Relaxed structures from a DFT study of CH2CHC adsorbed on Sc/Si-terminated ScSi(010) (axes c < a < b)

They can include metastable forms and reference structures, such as a clean host or a free molecule. Learned potentials proposed many of the starting structures, and made any amorphous part.

A slab (C3H3Sc32Si32), relaxed in rev-vdW-DF2 with the first 32 atoms held:
70
Lattice="10.8048 0 0 -0.896 10.7675 0 0 0 25" pbc="T T F"
Sc 0.619 0.673 6
Sc 6.022 0.673 6
Sc 3.096 3.365 6
Sc 8.499 3.365 6
Sc 0.171 6.057 6
Sc 5.574 6.057 6
Sc 2.648 8.749 6
Sc 8.051 8.749 6
Si 3.321 0.673 6.562
Si 8.723 0.673 6.562
Si 0.395 3.365 6.562
Si 5.798 3.365 6.562
Si 2.873 6.057 6.562
Si 8.275 6.057 6.562
Si -0.053 8.749 6.562
Si 5.35 8.749 6.562
Si 4.559 2.019 8.182
Si 9.961 2.019 8.182
Si 1.634 4.711 8.182
Si 7.036 4.711 8.182
Si 4.111 7.403 8.182
Si 9.514 7.403 8.182
Si 1.186 10.095 8.182
Si 6.588 10.095 8.182
Sc 1.858 2.019 8.744
Sc 7.26 2.019 8.744
Sc 4.335 4.711 8.744
Sc 9.738 4.711 8.744
Sc 1.41 7.403 8.744
Sc 6.812 7.403 8.744
Sc 3.887 10.095 8.744
Sc 9.289 10.095 8.744
Sc 9.947 2.01 10.94
Sc 1.62 4.714 10.95
Sc 4.12 7.409 10.927
Sc 9.525 7.398 10.934
Sc 6.607 10.088 10.924
Sc 4.553 2.024 10.96
Sc 7.023 4.695 10.953
Sc 1.198 10.097 10.954
Si 1.815 1.989 11.466
Si 7.255 2.016 11.505
Si 4.327 4.723 11.482
Si 9.716 4.704 11.505
Si 1.417 7.411 11.508
Si 6.82 7.387 11.482
Si 3.902 10.088 11.488
Si 9.307 10.089 11.508
Si 6.073 0.625 13.086
Si 3.02 3.396 13.058
Si 5.602 6.055 13.128
Si 0.645 0.676 13.177
Si 8.444 3.352 13.181
Si 0.159 6.064 13.153
Si 8.064 8.731 13.15
Si 2.662 8.777 13.162
Sc 8.744 0.647 13.576
Sc 0.349 3.369 13.585
Sc 2.892 6.047 13.648
Sc 8.264 6.048 13.59
Sc 5.37 8.729 13.566
Sc -0.048 8.755 13.592
Sc 3.426 0.743 13.654
Sc 5.572 3.251 13.792
C 3.577 4.306 14.737
H 3.136 1.635 15.589
C 4.196 2.03 15.56
C 4.144 3.486 15.709
H 4.775 1.497 16.33
H 4.537 3.947 16.629

A slab (C3H3Sc32Si32), relaxed in rev-vdW-DF2 with the first 32 atoms held:
70
Lattice="10.8048 0 0 -0.896 10.7675 0 0 0 25" pbc="T T F"
Sc 0.619 0.673 6
Sc 6.022 0.673 6
Sc 3.096 3.365 6
Sc 8.499 3.365 6
Sc 0.171 6.057 6
Sc 5.574 6.057 6
Sc 2.648 8.749 6
Sc 8.051 8.749 6
Si 3.321 0.673 6.562
Si 8.723 0.673 6.562
Si 0.395 3.365 6.562
Si 5.798 3.365 6.562
Si 2.873 6.057 6.562
Si 8.275 6.057 6.562
Si -0.053 8.749 6.562
Si 5.35 8.749 6.562
Si 4.559 2.019 8.182
Si 9.961 2.019 8.182
Si 1.634 4.711 8.182
Si 7.036 4.711 8.182
Si 4.111 7.403 8.182
Si 9.514 7.403 8.182
Si 1.186 10.095 8.182
Si 6.588 10.095 8.182
Sc 1.858 2.019 8.744
Sc 7.26 2.019 8.744
Sc 4.335 4.711 8.744
Sc 9.738 4.711 8.744
Sc 1.41 7.403 8.744
Sc 6.812 7.403 8.744
Sc 3.887 10.095 8.744
Sc 9.289 10.095 8.744
Sc 9.972 2.004 10.942
Sc 4.567 2.053 10.932
Sc 1.638 4.687 10.94
Sc 7.034 4.71 10.941
Sc 4.119 7.405 10.918
Sc 9.488 7.391 10.941
Sc 1.165 10.112 10.932
Sc 6.614 10.089 10.947
Si 1.867 2.018 11.506
Si 7.27 2.012 11.495
Si 4.331 4.716 11.503
Si 9.742 4.7 11.491
Si 1.382 7.361 11.476
Si 6.81 7.41 11.518
Si 3.931 10.138 11.454
Si 9.29 10.078 11.53
Si 2.623 8.804 12.871
Si 5.591 6.039 13.126
Si 0.615 0.677 13.156
Si 6.035 0.67 13.161
Si 3.099 3.385 13.185
Si 8.507 3.355 13.162
Si 0.172 6.034 13.159
Si 8.031 8.742 13.201
Sc 3.337 0.674 13.571
Sc 8.724 0.669 13.596
Sc 0.403 3.358 13.588
Sc 5.803 3.36 13.578
Sc 8.28 6.043 13.583
Sc 2.921 6.191 13.624
Sc -0.02 8.717 13.702
Sc 5.177 8.678 13.684
C 3.142 8.304 14.639
H 0.984 10.111 15.462
C 2.167 8.293 15.667
C 1.028 9.088 15.878
H 2.292 7.498 16.43
H 0.436 8.958 16.787

A slab (C3H3Sc32Si32), relaxed in rev-vdW-DF2 with the first 32 atoms held:
70
Lattice="10.8048 0 0 -0.896 10.7675 0 0 0 25" pbc="T T F"
Sc 0.619 0.673 6
Sc 6.022 0.673 6
Sc 3.096 3.365 6
Sc 8.499 3.365 6
Sc 0.171 6.057 6
Sc 5.574 6.057 6
Sc 2.648 8.749 6
Sc 8.051 8.749 6
Si 3.321 0.673 6.562
Si 8.723 0.673 6.562
Si 0.395 3.365 6.562
Si 5.798 3.365 6.562
Si 2.873 6.057 6.562
Si 8.275 6.057 6.562
Si -0.053 8.749 6.562
Si 5.35 8.749 6.562
Si 4.559 2.019 8.182
Si 9.961 2.019 8.182
Si 1.634 4.711 8.182
Si 7.036 4.711 8.182
Si 4.111 7.403 8.182
Si 9.514 7.403 8.182
Si 1.186 10.095 8.182
Si 6.588 10.095 8.182
Sc 1.858 2.019 8.744
Sc 7.26 2.019 8.744
Sc 4.335 4.711 8.744
Sc 9.738 4.711 8.744
Sc 1.41 7.403 8.744
Sc 6.812 7.403 8.744
Sc 3.887 10.095 8.744
Sc 9.289 10.095 8.744
Sc 9.968 2.011 10.923
Sc 9.502 7.41 10.921
Sc 1.179 10.103 10.921
Sc 6.599 10.086 10.923
Sc 4.548 2.034 10.973
Sc 1.649 4.703 10.975
Sc 7.008 4.721 10.982
Sc 4.122 7.381 10.976
Si 1.86 2.021 11.49
Si 7.271 2.007 11.5
Si 4.329 4.709 11.476
Si 9.734 4.711 11.482
Si 1.398 7.412 11.506
Si 6.816 7.407 11.476
Si 3.886 10.089 11.477
Si 9.293 10.095 11.479
Si 6.035 0.613 13.144
Si 0.622 0.675 13.131
Si 8.55 3.356 13.146
Si 0.115 6.063 13.14
Si 8.049 8.745 13.132
Si 2.631 8.796 13.129
Si 3.173 3.413 13.306
Si 5.499 5.968 13.338
Sc 3.318 0.71 13.57
Sc 8.737 0.659 13.571
Sc 5.87 3.276 13.627
Sc 0.451 3.365 13.57
Sc 8.22 6.056 13.573
Sc 5.354 8.69 13.566
Sc -0.067 8.763 13.571
Sc 2.785 6.136 13.702
C 4.389 4.685 14.443
C 3.748 5.038 15.673
H 4.104 7.167 15.783
C 3.517 6.314 16.148
H 3.205 4.23 16.191
H 2.92 6.489 17.043

A slab (C3H3Sc32Si32), relaxed in rev-vdW-DF2 with the first 32 atoms held:
70
Lattice="10.8048 0 0 -0.896 10.7675 0 0 0 25" pbc="T T F"
Sc 0.619 0.673 6
Sc 6.022 0.673 6
Sc 3.096 3.365 6
Sc 8.499 3.365 6
Sc 0.171 6.057 6
Sc 5.574 6.057 6
Sc 2.648 8.749 6
Sc 8.051 8.749 6
Si 3.321 0.673 6.562
Si 8.723 0.673 6.562
Si 0.395 3.365 6.562
Si 5.798 3.365 6.562
Si 2.873 6.057 6.562
Si 8.275 6.057 6.562
Si -0.053 8.749 6.562
Si 5.35 8.749 6.562
Si 4.559 2.019 8.182
Si 9.961 2.019 8.182
Si 1.634 4.711 8.182
Si 7.036 4.711 8.182
Si 4.111 7.403 8.182
Si 9.514 7.403 8.182
Si 1.186 10.095 8.182
Si 6.588 10.095 8.182
Sc 1.858 2.019 8.744
Sc 7.26 2.019 8.744
Sc 4.335 4.711 8.744
Sc 9.738 4.711 8.744
Sc 1.41 7.403 8.744
Sc 6.812 7.403 8.744
Sc 3.887 10.095 8.744
Sc 9.289 10.095 8.744
Sc 4.551 1.967 10.942
Sc 1.586 4.708 10.949
Sc 7.062 4.693 10.905
Sc 4.094 7.418 10.908
Sc 9.565 7.413 10.945
Sc 6.584 10.142 10.947
Sc 9.942 2.037 10.955
Sc 1.202 10.079 10.959
Si 4.268 4.639 11.405
Si 6.881 7.479 11.411
Si 1.846 2.013 11.493
Si 7.237 2.036 11.545
Si 3.905 10.082 11.549
Si 9.293 10.105 11.495
Si 9.723 4.735 11.555
Si 1.423 7.382 11.551
Si 5.575 6.05 12.689
Si 8.059 8.762 13.144
Si 0.618 0.674 13.174
Si 6.02 0.677 13.218
Si 3.085 3.356 13.151
Si 8.478 3.383 13.191
Si 0.172 6.058 13.221
Si 2.666 8.73 13.197
Sc 3.318 0.676 13.602
Sc 8.723 0.676 13.599
Sc 0.395 3.361 13.604
Sc 5.766 3.542 13.63
Sc -0.057 8.75 13.604
Sc 3.087 6.047 13.662
Sc 8.079 6.07 13.729
Sc 5.373 8.547 13.653
C 5.429 6.217 14.525
C 6.277 5.516 15.444
H 6.088 4.427 15.704
C 7.37 6.031 16.147
H 7.48 7.114 16.254
H 7.931 5.403 16.841

A slab (C3H3Sc32Si32), relaxed in rev-vdW-DF2 with the first 32 atoms held:
70
Lattice="10.8048 0 0 -0.896 10.7675 0 0 0 25" pbc="T T F"
Sc 0.619 0.673 6
Sc 6.022 0.673 6
Sc 3.096 3.365 6
Sc 8.499 3.365 6
Sc 0.171 6.057 6
Sc 5.574 6.057 6
Sc 2.648 8.749 6
Sc 8.051 8.749 6
Si 3.321 0.673 6.562
Si 8.723 0.673 6.562
Si 0.395 3.365 6.562
Si 5.798 3.365 6.562
Si 2.873 6.057 6.562
Si 8.275 6.057 6.562
Si -0.053 8.749 6.562
Si 5.35 8.749 6.562
Si 4.559 2.019 8.182
Si 9.961 2.019 8.182
Si 1.634 4.711 8.182
Si 7.036 4.711 8.182
Si 4.111 7.403 8.182
Si 9.514 7.403 8.182
Si 1.186 10.095 8.182
Si 6.588 10.095 8.182
Sc 1.858 2.019 8.744
Sc 7.26 2.019 8.744
Sc 4.335 4.711 8.744
Sc 9.738 4.711 8.744
Sc 1.41 7.403 8.744
Sc 6.812 7.403 8.744
Sc 3.887 10.095 8.744
Sc 9.289 10.095 8.744
Sc 4.581 2.002 10.932
Sc 9.937 2.025 10.947
Sc 1.627 4.709 10.918
Sc 7.063 4.722 10.941
Sc 4.108 7.427 10.94
Sc 9.516 7.404 10.941
Sc 1.179 10.061 10.932
Sc 6.579 10.109 10.942
Si 1.815 1.976 11.454
Si 7.261 2.036 11.53
Si 9.741 4.704 11.518
Si 4.364 4.753 11.476
Si 1.415 7.397 11.503
Si 6.808 7.414 11.49
Si 3.879 10.095 11.506
Si 9.281 10.102 11.495
Si 3.123 3.31 12.873
Si 0.155 6.075 13.126
Si 0.608 0.676 13.161
Si 6.027 0.669 13.155
Si 8.52 3.371 13.201
Si 5.575 6.08 13.159
Si 2.647 8.728 13.184
Si 8.044 8.758 13.162
Sc 3.306 0.672 13.571
Sc 8.723 0.677 13.596
Sc 2.826 5.923 13.625
Sc 8.271 6.071 13.582
Sc -0.058 8.753 13.578
Sc 5.343 8.756 13.588
Sc 0.57 3.435 13.686
Sc 5.767 3.396 13.701
C 2.607 3.809 14.641
H 4.768 2.004 15.466
C 3.582 3.82 15.67
C 4.72 3.025 15.882
H 3.459 4.615 16.433
H 5.315 3.159 16.789
